Relaxed structures from a DFT study of interstitial Zn at the Ga core of the 30° Shockley partial in GaAs (F-43m)

They can include metastable forms and reference structures, such as a clean host or a free molecule. Learned potentials proposed many of the starting structures, and made any amorphous part.

The defect in the dipole's cell (As288Ga288Zn, charge +1, net moment 1 μB), relaxed in r2SCAN:
577
Lattice="21.4436 -19.6645 0.9696 20.3312 19.6645 -0.8532 0 0 16.0337" pbc="T T T"
As 12.495 9.403 -0.359
Ga 28.721 10.225 -0.286
As 17.195 6.132 -0.184
As 24.148 6.124 -0.152
Ga 19.515 6.941 -0.151
Ga 26.452 6.941 -0.204
As 19.488 9.394 -0.164
As 26.425 9.39 -0.209
Ga 14.829 10.21 -0.233
Ga 21.804 10.207 -0.158
As 14.857 12.672 -0.206
Ga 24.115 13.478 -0.15
As 21.91 2.851 -0.072
Ga 17.26 3.682 -0.118
Ga 24.211 3.673 -0.096
As 21.806 12.662 -0.123
Ga 17.19 13.482 -0.132
As 24.138 15.932 -0.075
Ga 22.023 0.4 0.046
As 17.256 15.939 -0.044
Ga 19.587 16.777 -0.019
As 12.97 -0.457 0.143
Ga 15.215 0.413 0.054
Ga 26.852 -2.868 0.245
Ga 12.988 -2.918 0.288
As 29.286 -6.95 0.404
As 31.635 -3.616 0.405
Ga 10.73 -6.305 0.47
Ga 31.616 -6.103 0.506
As 10.758 -3.896 0.477
As 8.392 -7.007 0.596
Ga 6.101 -2.901 0.72
Ga 33.998 -2.855 0.842
As 6.141 -0.427 0.86
Ga 3.904 0.443 0.967
As 41.232 -0.424 1.102
As 34.141 -0.384 1.239
Ga 38.951 0.421 1.169
As 4.221 2.885 1.205
Ga 6.583 3.686 1.268
As 6.637 6.143 1.37
Ga 34.492 3.759 1.511
As 34.528 6.196 1.536
Ga 8.983 6.925 1.559
Ga 11.33 10.242 1.622
As 11.428 2.808 1.684
As 32.195 2.991 1.676
As 13.689 6.129 1.722
Ga 29.905 6.997 1.672
As 29.891 9.435 1.693
As 9.583 -0.622 1.765
Ga 13.743 3.673 1.798
As 27.62 6.136 1.79
Ga 16.017 6.944 1.806
As 16.001 9.4 1.784
As 22.96 9.39 1.842
Ga 18.326 10.211 1.838
Ga 25.269 10.204 1.804
As 25.263 12.654 1.835
As 18.432 2.857 1.91
As 25.377 2.856 1.911
Ga 20.742 3.672 1.92
Ga 27.67 3.683 1.853
As 20.678 6.124 1.862
Ga 22.989 6.938 1.853
As 18.341 12.668 1.875
Ga 20.661 13.486 1.893
As 30.046 -0.416 1.953
Ga 25.507 0.405 2.017
As 20.712 15.942 1.977
Ga 23.028 16.775 1.958
As 16.278 -0.416 2.114
As 23.212 -0.422 2.05
Ga 11.767 0.395 2.076
Ga 18.575 0.408 2.07
As 18.735 -16.782 2.21
Ga 21.05 -15.953 2.177
As 21.041 -3.686 2.192
Ga 16.409 -2.868 2.217
Ga 23.351 -2.873 2.195
As 21.109 -13.499 2.252
Ga 16.503 -12.663 2.312
Ga 23.43 -12.683 2.262
As 16.503 -10.216 2.335
As 23.45 -10.227 2.291
Ga 18.813 -9.403 2.291
Ga 25.775 -9.417 2.335
As 18.789 -6.952 2.275
As 25.766 -6.96 2.309
Ga 21.101 -6.138 2.259
As 14.117 -3.704 2.307
As 28.049 -3.685 2.288
Ga 30.369 -2.835 2.332
Ga 14.156 -6.157 2.352
Ga 28.091 -6.144 2.381
Ga 9.557 -3.01 2.408
As 30.449 -10.263 2.486
Ga 11.876 -9.439 2.467
As 11.862 -6.997 2.496
As 32.796 -6.945 2.543
Ga 32.154 0.672 2.456
Ga 7.234 -6.2 2.615
As 7.251 -3.756 2.67
Ga 7.495 0.414 2.747
Ga 35.136 -6.156 2.755
As 35.194 -3.692 2.841
Ga 37.55 -2.89 2.936
As 2.837 -0.425 2.977
Ga 0.557 0.423 3.038
As 37.784 -0.434 3.141
Ga 35.522 0.429 3.288
As 7.797 2.827 3.261
As 35.625 2.896 3.474
Ga 10.171 3.584 3.61
As 10.165 6.069 3.596
Ga 33.379 6.996 3.561
Ga 31.078 3.852 3.689
As 31.051 6.264 3.678
Ga 12.494 6.926 3.702
As 12.496 9.401 3.653
Ga 28.735 10.226 3.717
As 14.927 2.853 3.846
As 28.839 2.863 3.841
As 17.189 6.125 3.826
Ga 26.46 6.951 3.799
As 19.49 9.394 3.844
As 26.431 9.401 3.797
Ga 14.827 10.217 3.776
As 14.848 12.682 3.804
As 21.915 2.854 3.934
Ga 17.252 3.671 3.895
Ga 24.214 3.674 3.909
As 24.157 6.126 3.854
Ga 19.511 6.939 3.858
Ga 21.806 10.21 3.85
As 21.817 12.667 3.884
Ga 17.181 13.488 3.88
Ga 24.13 13.488 3.857
As 24.182 15.947 3.93
Ga 22.056 0.404 4.045
Ga 28.908 0.385 3.981
As 17.237 15.946 3.973
Ga 19.566 16.775 3.994
As 19.764 -0.418 4.065
As 26.626 -0.424 4.057
Ga 15.057 0.409 4.088
As 22.188 -16.781 4.174
Ga 24.517 -15.951 4.186
Ga 17.596 -15.945 4.234
As 17.577 -3.69 4.218
As 24.529 -3.693 4.222
Ga 19.878 -2.869 4.187
As 12.733 -0.436 4.199
As 17.645 -13.492 4.3
As 24.586 -13.497 4.27
Ga 19.957 -12.675 4.265
Ga 26.918 -12.686 4.334
As 19.968 -10.221 4.293
Ga 22.285 -9.409 4.291
As 15.328 -6.962 4.341
As 22.266 -6.955 4.272
Ga 17.632 -6.141 4.28
Ga 24.585 -6.147 4.297
Ga 12.941 -2.885 4.3
Ga 26.845 -2.869 4.256
As 13.05 -10.236 4.438
As 26.951 -10.225 4.353
Ga 15.351 -9.409 4.352
As 29.298 -6.937 4.411
As 31.659 -3.589 4.405
Ga 29.285 -9.412 4.462
Ga 10.671 -6.141 4.487
Ga 31.628 -6.077 4.505
As 10.638 -3.662 4.5
As 8.384 -6.992 4.603
Ga 6.171 -2.902 4.722
Ga 34.038 -2.853 4.849
As 6.417 -0.438 4.818
Ga 4.092 0.417 4.94
Ga 32.252 0.654 4.936
As 41.155 -0.424 5.127
Ga 38.87 0.42 5.199
As 4.251 2.873 5.203
As 34.376 -0.434 5.278
Ga 6.599 3.676 5.262
As 6.648 6.137 5.367
Ga 34.51 3.775 5.498
As 34.535 6.209 5.548
As 32.228 2.991 5.642
Ga 8.988 6.927 5.56
Ga 11.328 10.25 5.627
As 11.386 2.784 5.715
As 13.678 6.111 5.736
Ga 29.899 7.012 5.706
As 29.889 9.446 5.713
Ga 13.724 3.648 5.816
Ga 27.663 3.689 5.825
As 27.615 6.143 5.797
Ga 16.009 6.935 5.814
As 15.998 9.394 5.79
As 22.959 9.388 5.85
Ga 18.325 10.208 5.844
Ga 25.267 10.2 5.812
As 25.257 12.648 5.849
As 18.438 2.857 5.916
As 25.372 2.857 5.918
Ga 20.747 3.672 5.927
As 20.681 6.123 5.868
Ga 22.991 6.936 5.857
As 18.343 12.665 5.878
Ga 20.664 13.487 5.896
As 30.23 -0.36 5.953
Ga 18.593 0.408 6.042
Ga 25.478 0.405 6.046
As 20.719 15.943 5.974
Ga 23.035 16.781 5.951
As 16.302 -0.421 6.061
As 23.191 -0.423 6.075
As 18.721 -16.783 6.222
Ga 21.039 -15.952 6.189
As 21.039 -3.686 6.206
Ga 16.411 -2.873 6.211
Ga 23.349 -2.873 6.206
As 21.104 -13.497 6.262
Ga 16.509 -12.658 6.32
Ga 23.425 -12.675 6.273
As 16.506 -10.211 6.349
As 23.451 -10.22 6.299
Ga 18.815 -9.401 6.303
Ga 25.778 -9.409 6.345
As 18.788 -6.95 6.289
As 25.775 -6.949 6.316
Ga 14.162 -6.16 6.346
Ga 21.1 -6.138 6.271
As 14.12 -3.709 6.285
As 28.073 -3.663 6.291
Ga 30.397 -2.795 6.324
Ga 11.627 0.383 6.272
Ga 11.876 -9.44 6.441
As 11.865 -7.001 6.437
Ga 28.103 -6.127 6.386
As 30.451 -10.261 6.492
As 32.79 -6.936 6.549
Ga 7.228 -6.213 6.633
Ga 9.524 -3.009 6.625
As 7.226 -3.774 6.715
Ga 35.13 -6.153 6.775
As 35.178 -3.691 6.873
As 2.87 -0.416 6.915
Ga 7.353 0.434 6.947
Ga 37.53 -2.879 6.956
Ga 0.581 0.423 6.993
As 37.714 -0.419 7.199
As 9.517 -0.616 7.256
Ga 35.429 0.453 7.329
As 7.76 2.853 7.289
As 35.606 2.907 7.482
Ga 10.15 3.602 7.632
As 10.156 6.081 7.607
Ga 33.371 7.007 7.57
Ga 31.073 3.75 7.67
As 31.068 6.196 7.676
Ga 12.489 6.931 7.709
As 12.495 9.405 7.658
Ga 28.721 10.227 7.729
As 28.809 2.892 7.838
As 17.196 6.132 7.833
Ga 26.452 6.944 7.807
As 26.425 9.393 7.806
Ga 14.83 10.212 7.783
As 14.856 12.675 7.809
Ga 28.98 0.45 7.906
As 14.949 2.851 7.853
As 21.911 2.852 7.945
Ga 17.26 3.682 7.899
Ga 24.213 3.673 7.917
As 24.149 6.124 7.864
Ga 19.515 6.942 7.865
As 19.489 9.395 7.852
Ga 21.805 10.208 7.858
As 21.806 12.662 7.894
Ga 17.188 13.486 7.884
Ga 24.116 13.478 7.866
As 24.139 15.932 7.941
As 26.692 -0.411 8.035
As 17.253 15.943 7.969
Ga 19.585 16.778 7.997
As 19.724 -0.415 8.083
Ga 15.215 0.413 8.071
Ga 22.025 0.401 8.062
As 22.195 -16.782 8.173
Ga 17.586 -15.951 8.247
Ga 24.525 -15.954 8.183
As 17.561 -3.684 8.229
As 24.54 -3.685 8.227
Ga 19.865 -2.866 8.196
As 12.97 -0.457 8.159
As 17.642 -13.496 8.311
As 24.589 -13.5 8.269
Ga 19.954 -12.678 8.276
Ga 26.924 -12.697 8.335
As 19.971 -10.223 8.302
Ga 22.287 -9.408 8.301
As 22.272 -6.953 8.28
Ga 17.62 -6.137 8.291
Ga 24.592 -6.141 8.303
Ga 12.988 -2.918 8.305
Ga 26.857 -2.86 8.253
As 13.029 -10.212 8.448
As 26.952 -10.232 8.359
Ga 15.339 -9.406 8.361
As 15.313 -6.956 8.353
As 29.293 -6.94 8.42
As 31.64 -3.592 8.415
Ga 29.284 -9.416 8.469
Ga 10.73 -6.304 8.487
Ga 31.621 -6.078 8.515
As 10.758 -3.896 8.494
As 8.392 -7.005 8.613
Ga 6.102 -2.901 8.737
Ga 33.997 -2.826 8.869
As 6.142 -0.427 8.876
Ga 3.905 0.443 8.982
As 41.223 -0.423 9.118
Ga 38.935 0.416 9.179
As 4.222 2.885 9.221
As 34.178 -0.379 9.286
Ga 6.584 3.686 9.285
As 6.638 6.143 9.387
Ga 34.497 3.758 9.519
As 34.529 6.197 9.552
Ga 8.983 6.926 9.575
Ga 11.329 10.246 9.636
As 11.428 2.808 9.7
As 32.19 3.02 9.684
As 13.69 6.129 9.739
Ga 29.904 7.006 9.687
As 29.891 9.442 9.711
As 9.584 -0.622 9.781
Ga 13.744 3.673 9.815
As 27.618 6.148 9.804
Ga 16.018 6.943 9.822
As 16.002 9.4 9.8
Ga 25.269 10.204 9.82
As 18.432 2.857 9.927
As 25.378 2.858 9.927
Ga 20.743 3.672 9.936
Ga 27.666 3.697 9.855
As 20.678 6.124 9.878
Ga 22.989 6.938 9.868
As 22.96 9.39 9.859
Ga 18.327 10.211 9.854
As 18.341 12.667 9.889
As 25.263 12.654 9.852
Ga 20.661 13.486 9.909
As 30.04 -0.415 9.961
Ga 25.515 0.407 10.027
As 20.712 15.942 9.992
Ga 23.029 16.774 9.974
As 16.278 -0.415 10.131
As 23.218 -0.42 10.067
Ga 11.767 0.395 10.093
Ga 18.575 0.409 10.086
As 18.732 -16.786 10.226
Ga 21.047 -15.955 10.193
As 21.043 -3.685 10.208
Ga 16.41 -2.867 10.234
Ga 23.353 -2.871 10.209
As 21.108 -13.5 10.269
Ga 16.503 -12.663 10.328
Ga 23.429 -12.683 10.279
As 23.45 -10.227 10.307
Ga 18.813 -9.403 10.308
As 18.79 -6.951 10.291
As 25.767 -6.958 10.325
Ga 21.102 -6.137 10.275
As 14.117 -3.703 10.325
As 28.049 -3.682 10.302
Ga 30.368 -2.834 10.341
Ga 32.17 0.661 10.263
As 16.504 -10.215 10.352
Ga 25.775 -9.416 10.351
Ga 14.157 -6.156 10.37
Ga 28.092 -6.142 10.396
Ga 9.557 -3.01 10.425
As 30.449 -10.262 10.502
Ga 11.876 -9.435 10.486
As 11.862 -6.995 10.514
As 32.793 -6.94 10.554
Ga 7.234 -6.2 10.632
As 7.252 -3.757 10.687
Ga 35.135 -6.158 10.772
Ga 7.495 0.413 10.763
As 35.192 -3.696 10.852
Ga 37.55 -2.893 10.952
As 2.837 -0.425 10.991
Ga 0.557 0.423 11.05
As 37.783 -0.437 11.167
Ga 35.506 0.384 11.251
As 7.797 2.826 11.277
As 35.618 2.865 11.477
Ga 10.171 3.584 11.626
As 10.164 6.069 11.612
Ga 33.383 6.997 11.578
Ga 31.083 3.866 11.704
As 31.052 6.274 11.695
Ga 12.493 6.926 11.717
As 12.495 9.401 11.667
Ga 28.735 10.226 11.737
As 17.189 6.125 11.843
Ga 26.459 6.953 11.817
As 26.431 9.403 11.815
Ga 14.827 10.213 11.792
As 14.849 12.676 11.819
Ga 28.895 0.438 11.944
As 14.927 2.853 11.863
As 28.835 2.898 11.853
Ga 17.252 3.671 11.911
Ga 24.213 3.675 11.924
As 24.156 6.127 11.871
Ga 19.511 6.939 11.875
As 19.49 9.394 11.86
Ga 21.807 10.21 11.867
As 21.817 12.667 11.901
Ga 17.182 13.482 11.896
Ga 24.131 13.487 11.874
As 24.182 15.946 11.947
As 21.914 2.854 11.95
As 17.239 15.939 11.986
Ga 19.567 16.774 12.01
As 19.765 -0.418 12.081
As 26.632 -0.421 12.079
Ga 15.057 0.409 12.105
Ga 22.056 0.404 12.059
As 22.187 -16.782 12.19
Ga 17.586 -15.957 12.247
Ga 24.517 -15.952 12.202
As 17.578 -3.689 12.235
As 24.53 -3.691 12.238
Ga 19.878 -2.869 12.203
As 12.733 -0.436 12.216
As 17.641 -13.501 12.315
As 24.585 -13.498 12.286
Ga 19.954 -12.68 12.281
As 19.966 -10.224 12.309
Ga 22.284 -9.41 12.307
As 22.266 -6.955 12.289
Ga 17.632 -6.14 12.297
Ga 24.586 -6.146 12.313
Ga 12.941 -2.884 12.317
Ga 26.846 -2.869 12.268
Ga 26.918 -12.687 12.35
As 26.95 -10.226 12.369
Ga 15.352 -9.408 12.368
As 15.329 -6.961 12.358
As 29.296 -6.939 12.427
As 31.657 -3.595 12.42
As 13.052 -10.236 12.456
Ga 29.285 -9.415 12.479
Ga 10.671 -6.14 12.505
Ga 31.628 -6.084 12.522
As 10.637 -3.661 12.518
As 8.384 -6.992 12.622
Ga 6.171 -2.902 12.739
Ga 32.256 0.703 12.744
As 6.417 -0.439 12.834
Ga 34.036 -2.871 12.864
Ga 4.092 0.417 12.955
As 41.162 -0.426 13.141
Ga 38.883 0.422 13.208
As 4.25 2.873 13.22
As 34.358 -0.439 13.312
Ga 6.599 3.675 13.278
As 6.647 6.136 13.383
Ga 34.515 3.757 13.503
As 34.536 6.195 13.562
Ga 8.988 6.925 13.576
Ga 11.328 10.246 13.643
As 11.386 2.784 13.732
As 32.225 2.982 13.656
Ga 29.9 7.008 13.728
As 29.89 9.443 13.732
Ga 13.723 3.648 13.833
Ga 27.656 3.694 13.849
As 13.677 6.111 13.752
As 27.614 6.146 13.816
Ga 16.009 6.934 13.831
As 15.998 9.393 13.807
Ga 25.267 10.199 13.831
As 18.437 2.857 13.933
As 25.368 2.859 13.936
Ga 20.746 3.672 13.944
As 20.68 6.123 13.885
Ga 22.991 6.937 13.875
As 22.959 9.388 13.867
Ga 18.325 10.206 13.862
As 25.257 12.648 13.866
As 18.344 12.663 13.895
Ga 20.664 13.485 13.913
As 30.233 -0.372 13.988
As 20.719 15.942 13.991
Ga 23.035 16.781 13.968
As 16.302 -0.422 14.078
As 23.189 -0.424 14.091
Ga 18.593 0.408 14.058
Ga 25.472 0.408 14.062
As 18.72 -16.782 14.238
Ga 21.039 -15.952 14.204
As 21.039 -3.687 14.223
Ga 16.411 -2.873 14.227
Ga 23.349 -2.874 14.223
As 21.104 -13.498 14.278
Ga 16.508 -12.662 14.335
Ga 23.424 -12.677 14.289
As 23.45 -10.221 14.315
Ga 18.814 -9.403 14.32
As 18.788 -6.952 14.305
As 25.771 -6.952 14.333
Ga 21.099 -6.14 14.287
As 14.119 -3.709 14.302
As 28.059 -3.671 14.309
Ga 30.389 -2.84 14.347
Ga 11.626 0.383 14.289
As 16.505 -10.215 14.365
Ga 25.776 -9.412 14.361
Ga 14.161 -6.16 14.363
Ga 28.1 -6.136 14.403
As 30.451 -10.264 14.508
Ga 11.876 -9.441 14.459
As 11.865 -7.002 14.454
As 32.79 -6.942 14.567
Ga 9.524 -3.008 14.643
Ga 7.228 -6.213 14.651
As 7.226 -3.773 14.733
Ga 35.132 -6.165 14.79
As 35.184 -3.703 14.882
As 2.872 -0.417 14.931
Ga 37.538 -2.894 14.973
Ga 0.585 0.423 15.009
Ga 7.352 0.434 14.964
As 37.753 -0.434 15.215
As 9.517 -0.615 15.273
Ga 35.495 0.459 15.342
As 7.759 2.853 15.306
Zn 32.391 -0.42 15.393
As 35.608 2.912 15.503
Ga 10.149 3.602 15.649
As 10.155 6.08 15.624
Ga 33.372 6.998 15.584
Ga 31.073 3.729 15.701
As 31.07 6.179 15.694
Ga 12.489 6.929 15.726
As 14.948 2.851 15.869
As 28.804 2.886 15.856
Ga 28.951 0.444 15.956
As 19.723 -0.416 16.099
As 26.672 -0.421 16.053
As 22.195 -16.782 16.189
Ga 24.524 -15.955 16.2
As 17.561 -3.686 16.246
As 24.535 -3.689 16.246
Ga 19.865 -2.867 16.213
Ga 17.591 -15.948 16.264
As 17.643 -13.494 16.327
As 24.588 -13.501 16.286
Ga 19.955 -12.678 16.293
As 19.97 -10.223 16.319
Ga 22.286 -9.409 16.318
As 22.27 -6.955 16.297
Ga 17.619 -6.139 16.307
Ga 24.59 -6.144 16.322
Ga 26.922 -12.7 16.352
As 26.949 -10.236 16.376
Ga 15.338 -9.409 16.377
As 15.312 -6.958 16.369
As 13.028 -10.219 16.463
Ga 29.281 -9.424 16.486
